Relaxed surfaces of SiZn2SnAs4 (I-42m)

Miller indices refer to the conventional cell with roughly a = 5.7 Å, c = 11.3 Å. A slab's termination, or an adsorbate's site, needn't be the most stable one. Unless it was free, the lattice is the bulk crystal's, which may come from another functional.

A (001) slab (12 As, 3 Si, 3 Sn and 6 Zn atoms), relaxed in r2SCAN+rVV10:
24
Lattice="5.681 0 0 0 5.681 0 0 0 31.356" pbc="T T F"
Zn 0 2.84 8.204
As 1.495 1.093 8.425
As 4.186 4.588 8.425
Si 0 0 9.967
Sn 2.84 2.84 9.978
As 4.391 1.313 11.475
As 1.29 4.368 11.475
Zn 2.84 0 12.814
Zn 0 2.84 12.848
As 1.539 1.531 14.192
As 4.142 4.15 14.192
Sn 0 0 15.678
Si 2.84 2.84 15.678
As 4.142 1.531 17.164
As 1.539 4.15 17.164
Zn 2.84 0 18.542
Zn 0 2.84 18.508
As 1.29 1.313 19.881
As 4.391 4.368 19.881
Si 0 0 21.389
Sn 2.84 2.84 21.378
As 4.186 1.093 22.931
As 1.495 4.588 22.931
Zn 0 2.84 23.152

A (001) slab (12 As, 3 Si, 3 Sn and 6 Zn atoms), relaxed in r2SCAN+rVV10 with the first 8 atoms held:
24
Lattice="5.681 0 0 0 5.681 0 0 0 29.8698" pbc="T T F"
As 4.376 1.305 12.832
As 1.305 4.376 12.832
Zn 2.84 0 14.192
Zn 0 2.84 14.192
As 1.535 1.535 15.552
As 4.146 4.146 15.552
Sn 0 0 17.038
Si 2.84 2.84 17.038
As 3.648 2.033 7.335
As 2.033 3.648 7.335
Zn 2.84 0 8.409
Zn 0 2.84 8.409
As 1.263 1.263 9.837
As 4.418 4.418 9.837
Sn 2.84 2.84 11.296
Si 0 0 11.37
As 4.15 1.531 18.525
As 1.531 4.15 18.525
Zn 2.84 0 19.867
Zn 0 2.84 19.867
As 1.341 1.341 21.255
As 4.34 4.34 21.255
Si 0 0 22.652
Sn 2.84 2.84 22.958

A (102) slab (24 As, 6 Si, 6 Sn and 12 Zn atoms), relaxed in r2SCAN+rVV10:
48
Lattice="5.681 0 0 0 16.0838 0 0 0 24.5846" pbc="T T F"
As 4.339 0.128 6.887
As 4.263 4.186 7.009
As 4.201 7.961 7.026
As 4.525 12.016 7.165
Zn 3.183 2.095 7.667
Zn 3.184 10.044 7.703
Sn 3.136 14.154 7.727
Si 3.163 6.1 7.775
Zn 5.481 0.016 9.091
Zn 5.53 8.073 9.116
As 1.245 10.086 9.135
As 1.425 1.867 9.302
Sn 5.617 4.02 9.267
As 1.418 6.195 9.29
Si 5.616 12.052 9.257
As 1.171 14.073 9.437
As 4.083 0.07 11.128
As 4.285 12.191 11.235
Si 2.726 2.005 11.305
As 4.315 7.94 11.272
Sn 2.746 10.045 11.308
Zn 2.765 14.115 11.317
As 4.027 3.992 11.38
Zn 2.754 6.077 11.355
Zn 5.594 4.002 13.229
As 1.186 6.088 13.204
Sn 5.587 0.034 13.277
As 1.474 2.14 13.312
Si 5.566 8.075 13.28
Zn 5.605 12.048 13.268
As 1.445 13.972 13.349
As 1.242 10.009 13.457
As 4.012 12.091 15.148
As 4.259 3.885 15.295
Sn 2.776 6.059 15.317
As 4.266 8.212 15.282
Si 2.775 14.112 15.328
As 4.085 16.077 15.449
Zn 2.689 2.007 15.469
Zn 2.64 10.064 15.494
Si 0.323 3.98 16.809
Zn 0.343 0.035 16.881
Zn 0.343 7.985 16.917
Sn 0.296 12.01 16.858
As 1.684 14.148 17.42
As 1.36 2.119 17.558
As 1.422 5.893 17.575
As 1.498 9.951 17.697

A (114) slab (20 As, 5 Si, 5 Sn and 10 Zn atoms), relaxed in r2SCAN+rVV10 with the first 16 atoms held:
40
Lattice="8.0341 0 0 4.017 9.8461 0 0 0 24.9273" pbc="T T F"
As 2.171 4.15 10.821
As 5.863 4.15 10.821
Zn 6.026 6.575 10.769
Zn 10.043 6.575 10.769
As 4.017 7.494 11.784
Sn 4.017 0.013 11.93
Si 8.034 0.013 11.93
As 8.034 7.228 11.973
As 1.846 0.872 13.143
As 6.188 0.872 13.143
Zn 2.009 3.297 13.091
Zn 6.026 3.297 13.091
As 8.034 4.216 14.107
As 4.017 3.95 14.295
Sn 4.017 6.581 14.252
Si 8.034 6.581 14.252
Sn 4.046 6.457 6.683
As 3.284 3.866 7.236
As 8.821 4.154 7.166
Si 8.355 6.354 7.867
As 6.225 7.143 8.324
As 10.232 7.495 8.402
Zn 6.149 9.504 8.775
Zn 10.034 9.802 8.867
As 3.997 0.99 9.411
Si 3.928 3.38 9.519
As 8.138 0.672 9.61
Sn 8.083 3.303 9.617
As 6.2 7.605 15.393
As 9.87 7.603 15.391
Zn 1.998 0.305 15.541
Zn 6.053 0.3 15.55
Sn 8.033 3.131 16.632
Si 4.031 3.18 16.605
As 4.025 0.888 16.675
As 8.043 0.591 16.842
Zn 6.043 5.899 16.975
Zn 10.035 5.899 16.972
As 2.193 3.872 18.02
As 5.853 3.877 18.034

A (001) slab with H added as an adsorbate (8 As, 1 H, 2 Si, 2 Sn and 4 Zn atoms), relaxed in RPBE with the first 11 atoms held:
17
Lattice="5.8325 0 0 0 5.8325 0 0 0 25.9619" pbc="T T F"
Zn 0 2.916 6.97
As 1.52 1.121 7.229
As 4.313 4.712 7.229
Si 0 0 8.802
Sn 2.916 2.916 8.799
As 4.508 1.348 10.332
As 1.324 4.485 10.332
Zn 2.916 0 11.704
Zn 0 2.916 11.758
As 1.592 1.569 13.13
As 4.241 4.264 13.13
Sn 5.697 0.153 14.62
Si 2.956 2.873 14.637
H 0.675 4.612 15.887
As 4.389 1.844 16.305
As 1.85 3.675 16.609
Zn 3.074 5.723 16.566

A (001) slab with H added as an adsorbate (8 As, 1 H, 2 Si, 2 Sn and 4 Zn atoms), relaxed in RPBE with the first 11 atoms held:
17
Lattice="5.8325 0 0 0 5.8325 0 0 0 25.9619" pbc="T T F"
Zn 0 2.916 6.97
As 1.52 1.121 7.229
As 4.313 4.712 7.229
Si 0 0 8.802
Sn 2.916 2.916 8.799
As 4.508 1.348 10.332
As 1.324 4.485 10.332
Zn 2.916 0 11.704
Zn 0 2.916 11.758
As 1.592 1.569 13.13
As 4.241 4.264 13.13
Sn 5.83 0.01 14.688
Si 2.913 2.912 14.674
As 4.332 1.671 16.209
As 1.477 4.149 16.193
Zn 3.17 5.554 17.49
H 3.666 5.291 18.943

A (001) slab with H added as an adsorbate (8 As, 1 H, 2 Si, 2 Sn and 4 Zn atoms), relaxed in RPBE with the first 11 atoms held:
17
Lattice="5.8325 0 0 0 5.8325 0 0 0 25.9619" pbc="T T F"
Zn 0 2.916 6.97
As 1.52 1.121 7.229
As 4.313 4.712 7.229
Si 0 0 8.802
Sn 2.916 2.916 8.799
As 4.508 1.348 10.332
As 1.324 4.485 10.332
Zn 2.916 0 11.704
Zn 0 2.916 11.758
As 1.592 1.569 13.13
As 4.241 4.264 13.13
Si 2.816 3.007 14.574
Sn 0.149 5.687 14.67
As 4.218 1.592 15.977
As 1.402 3.808 16.327
Zn 2.774 5.674 16.616
H 4.593 2.353 17.249

A (001) slab with H added as an adsorbate (8 As, 1 H, 2 Si, 2 Sn and 4 Zn atoms), relaxed in RPBE with the first 11 atoms held:
17
Lattice="5.8325 0 0 0 5.8325 0 0 0 25.9619" pbc="T T F"
Zn 0 2.916 6.97
As 1.52 1.121 7.229
As 4.313 4.712 7.229
Si 0 0 8.802
Sn 2.916 2.916 8.799
As 4.508 1.348 10.332
As 1.324 4.485 10.332
Zn 2.916 0 11.704
Zn 0 2.916 11.758
As 1.592 1.569 13.13
As 4.241 4.264 13.13
H 0.315 2.448 13.547
Si 2.961 2.924 14.673
Sn 0.012 5.733 14.756
As 4.408 1.794 16.237
As 1.476 3.941 16.29
Zn 2.917 5.808 16.465

A (001) slab (8 As, 2 Si, 2 Sn and 4 Zn atoms), relaxed in RPBE with the first 11 atoms held:
16
Lattice="5.8325 0 0 0 5.8325 0 0 0 25.9619" pbc="T T F"
Zn 0 2.916 6.97
As 1.52 1.121 7.229
As 4.313 4.712 7.229
Si 0 0 8.802
Sn 2.916 2.916 8.799
As 4.508 1.348 10.332
As 1.324 4.485 10.332
Zn 2.916 0 11.704
Zn 0 2.916 11.758
As 1.592 1.569 13.13
As 4.241 4.264 13.13
Sn 5.832 0.002 14.659
Si 2.915 2.921 14.655
As 4.433 1.798 16.228
As 1.401 4.046 16.227
Zn 2.915 0.006 16.483
